Relaxed surfaces of PtRu3 (P-6m2)

Miller indices refer to the conventional cell with roughly a = 2.7 Å, c = 8.8 Å. A slab's termination, or an adsorbate's site, needn't be the most stable one. Unless it was free, the lattice is the bulk crystal's, which may come from another functional.

A (0001) slab (PtRu3), relaxed in RPBE with the first 2 atoms held:
4
Lattice="2.7543 0 0 -1.3771 2.3853 0 0 0 20.9146" pbc="T T F"
Ru 0 1.59 5.984
Ru 0 0 8.048
Ru 0 1.59 10.126
Pt 0 0 12.42

A (0001) slab with H added as an adsorbate (HPt7Ru21), relaxed in RPBE with the first 14 atoms held:
29
Lattice="-1.3771 7.1559 0 -6.8857 2.3853 0 0 0 20.9146" pbc="T T F"
Pt 0 0 5.988
Pt -4.131 2.385 5.988
Pt -1.377 2.385 5.988
Pt -5.509 4.771 5.988
Pt -2.754 4.771 5.988
Pt -6.886 7.156 5.988
Pt -4.131 7.156 5.988
Ru -2.754 1.59 8.278
Ru -6.886 3.975 8.278
Ru -4.131 3.975 8.278
Ru -1.377 3.975 8.278
Ru -5.509 6.361 8.278
Ru -2.754 6.361 8.278
Ru -6.886 8.746 8.278
Ru 0 0 10.361
Ru -4.135 2.389 10.351
Ru -1.377 2.385 10.361
Ru -5.504 4.772 10.351
Ru -2.756 4.766 10.351
Ru -6.886 7.156 10.354
Ru -4.132 7.156 10.361
Ru -2.761 1.598 12.447
Ru -6.876 3.977 12.447
Ru -4.131 3.975 12.426
Ru -1.374 3.993 12.425
Ru -5.526 6.355 12.425
Ru -2.758 6.351 12.447
Ru -6.872 8.734 12.425
H -1.377 0.795 13.492

A (0001) slab with H added as an adsorbate (HPt7Ru21), relaxed in RPBE with the first 14 atoms held:
29
Lattice="-1.3771 7.1559 0 -6.8857 2.3853 0 0 0 20.9146" pbc="T T F"
Pt 0 0 5.988
Pt -4.131 2.385 5.988
Pt -1.377 2.385 5.988
Pt -5.509 4.771 5.988
Pt -2.754 4.771 5.988
Pt -6.886 7.156 5.988
Pt -4.131 7.156 5.988
Ru -2.754 1.59 8.278
Ru -6.886 3.975 8.278
Ru -4.131 3.975 8.278
Ru -1.377 3.975 8.278
Ru -5.509 6.361 8.278
Ru -2.754 6.361 8.278
Ru -6.886 8.746 8.278
Ru -6.884 2.386 10.352
Ru -4.132 2.385 10.355
Ru -1.378 2.385 10.356
Ru -5.508 4.77 10.356
Ru -2.755 4.768 10.352
Ru -6.886 7.157 10.356
Ru -4.134 7.157 10.352
Ru -6.902 3.982 12.425
Ru -1.364 3.986 12.425
Ru -5.507 6.344 12.425
Ru -2.755 6.361 12.419
Ru -2.738 1.573 12.452
Ru -4.126 3.998 12.452
Ru -6.91 8.74 12.452
H -4.132 2.386 13.482

A (0001) slab with H added as an adsorbate (HPt7Ru21), relaxed in RPBE with the first 14 atoms held:
29
Lattice="-1.3771 7.1559 0 -6.8857 2.3853 0 0 0 20.9146" pbc="T T F"
Ru -2.754 1.59 5.984
Ru -6.886 3.975 5.984
Ru -4.131 3.975 5.984
Ru -1.377 3.975 5.984
Ru -5.509 6.361 5.984
Ru -2.754 6.361 5.984
Ru -6.886 8.746 5.984
Ru 0 0 8.048
Ru -4.131 2.385 8.048
Ru -1.377 2.385 8.048
Ru -5.509 4.771 8.048
Ru -2.754 4.771 8.048
Ru -6.886 7.156 8.048
Ru -4.131 7.156 8.048
Ru -2.757 1.594 10.126
Ru -6.881 4.003 10.13
Ru -4.127 3.976 10.126
Ru -1.379 3.971 10.126
Ru -5.509 6.361 10.127
Ru -2.78 6.351 10.13
Ru -6.864 8.729 10.13
Pt -4.125 2.383 12.426
Pt -1.378 2.392 12.426
Pt -5.507 4.774 12.43
Pt -2.76 4.767 12.426
Pt -6.883 7.153 12.43
Pt -4.135 7.155 12.43
Pt 0 0 12.478
H 0 0 14.05
